Relaxed structures: Ia-3 Sc2O3(100) on Fm-3m MgO(100)

1 cell of Sc2O3(100) on 10 of MgO(100), with [010] along [01-2]; the film is strained by −4.9% and −4.9% in the plane and +4.3% along its normal. The learned potential PET-MAD placed the film on the substrate, for up to three pairs of terminations. DFT then relaxed up to 6 Å on each side of the interface, with the rest of the substrate held and the rest of the film rigid, and the same atoms of each slab alone.

The strained slab of Ia-3 Sc2O3(100) alone (96 O and 64 Sc atoms), relaxed in r2SCAN+rVV10:
160
Lattice="2.9591 8.8772 0 -8.8772 2.9591 0 0 0 35.84" pbc="T T F"
O -2.945 4.208 6.743
O -6.527 3.192 6.759
Sc -4.644 3.862 7.554
Sc -7.63 4.504 7.784
Sc -1.501 4.505 8.055
Sc -3.963 10.441 8.108
O -0.237 2.677 8.615
O -5.998 5.15 8.674
O -5.679 9.535 8.765
O -5.153 2.48 8.885
O -2.154 6.256 8.89
O -7.851 3.102 9.161
O 0.277 5.278 9.156
O -3.148 8.99 9.224
O -2.71 3.654 9.378
O 0.426 8.939 9.448
Sc -0.548 6.906 10.002
Sc -1.689 2.021 10.106
Sc 2.337 7.92 10.059
Sc 0.903 3.704 10.16
Sc -4.799 8.391 10.203
Sc -1.585 9.881 10.156
Sc -6.182 3.687 10.338
Sc -3.091 5.396 10.395
O -6.483 7.52 11.182
O -0.735 0.601 11.322
O -4.584 4.445 11.331
O -1.368 8.331 11.356
O -5.782 2.105 11.542
O -0.576 3.264 11.469
O -7.133 5.008 11.513
O -3.939 6.985 11.495
O 1.003 7.096 11.464
O -5.239 9.839 11.505
O -3.132 1.826 11.563
O -1.55 5.743 11.564
Sc -5.541 5.993 12.383
Sc 0.418 8.89 12.367
Sc 0.136 1.659 12.748
Sc -6.727 8.879 12.709
Sc -4.304 3.045 12.765
Sc -2.298 7.343 12.772
Sc -1.071 4.491 13.094
Sc -4.044 10.416 13.091
O -7.667 3.341 13.881
O -2.694 3.457 13.88
O 0.534 5.54 13.88
O -3.37 8.615 13.881
O -1.408 0.718 13.963
O -4.995 4.758 13.962
O -6.042 7.198 13.962
O -0.752 8.278 13.963
O -5.345 2.154 14.275
O -0.126 3.016 14.276
O -2.035 5.982 14.275
O -5.693 9.802 14.275
Sc -1.819 2.28 15.305
Sc -6.258 3.759 15.305
Sc 1.249 4.086 15.305
Sc -3.408 4.912 15.305
Sc -0.34 6.719 15.305
Sc -4.779 8.198 15.305
Sc 2.728 8.524 15.305
Sc -1.929 9.351 15.305
O -3.514 1.543 16.334
O -7.171 5.363 16.334
O -3.866 6.593 16.335
O 1.354 7.454 16.334
O -7.521 2.759 16.648
O -2.232 3.84 16.647
O 0.071 5.158 16.646
O -3.516 9.196 16.648
O -0.945 1.101 16.729
O -4.851 4.176 16.729
O -6.188 7.779 16.729
O -1.214 7.897 16.73
Sc -5.518 5.979 17.523
Sc 0.4 8.938 17.523
Sc -3.73 2.916 17.87
Sc -8.168 4.396 17.87
Sc 1.571 6.081 17.87
Sc -2.869 7.561 17.871
Sc -1.08 4.499 18.218
Sc -4.039 10.418 18.218
O -5.384 2.581 19.011
O -0.411 2.697 19.012
O -1.749 6.3 19.012
O -5.653 9.375 19.011
O -3.083 1.28 19.093
O -6.67 5.319 19.094
O -4.367 6.637 19.094
O 0.923 7.717 19.093
O -7.953 3.023 19.406
O -2.734 3.883 19.407
O 0.573 5.113 19.406
O -3.085 8.934 19.407
Sc -1.82 2.28 20.436
Sc 1.03 3.433 20.436
Sc -6.258 3.76 20.436
Sc -3.19 5.565 20.436
Sc -0.34 6.718 20.436
Sc 2.51 7.871 20.436
Sc -4.778 8.198 20.436
Sc -1.71 10.004 20.436
O -0.907 0.675 21.466
O -4.564 4.495 21.465
O -6.473 7.461 21.465
O -1.253 8.322 21.465
O -5.847 2.199 21.778
O -0.557 3.278 21.779
O -1.603 5.718 21.779
O -5.191 9.758 21.779
O -3.229 1.861 21.86
O -7.133 4.938 21.861
O -3.904 7.019 21.86
O 1.068 7.135 21.86
Sc 0.428 8.935 22.634
Sc -5.545 5.994 22.668
Sc 0.142 1.6 23.031
Sc -4.309 3.15 22.962
Sc -2.318 7.425 22.965
Sc -6.712 8.807 22.998
Sc -1.085 4.466 23.325
Sc -4.078 10.465 23.388
O -1.367 0.674 24.247
O -5.03 4.745 24.186
O 0.489 5.538 24.159
O -6.099 7.187 24.206
O -0.766 8.322 24.18
O -3.387 8.69 24.25
O -7.658 3.359 24.292
O -2.643 3.451 24.27
O -5.297 2.235 24.409
O -2.105 6.012 24.392
O -0.061 3.001 24.497
O -5.806 9.796 24.466
Sc -3.529 4.978 25.389
Sc -0.495 6.69 25.383
Sc -1.766 9.555 25.412
Sc -1.611 2.127 25.587
Sc -7.524 6.936 25.571
Sc -6.072 11.344 25.704
Sc -6.192 3.608 25.781
Sc -4.688 8.579 25.83
O -4.2 10.507 26.422
O -3.315 1.575 26.492
O -3.789 6.75 26.479
O -6.945 5.325 26.59
O 1.093 7.417 26.558
O -0.453 5.124 26.822
O -4.584 4.226 26.898
O -0.899 0.883 27.031
O -1.698 8.288 26.973
O -6.291 7.912 27.098
Sc -5.218 5.988 27.679
Sc 0.286 8.955 27.653
Sc 0.94 5.947 27.916
Sc -2.268 6.813 28.175
O -0.198 7.207 28.912
O -3.871 6.453 29.091
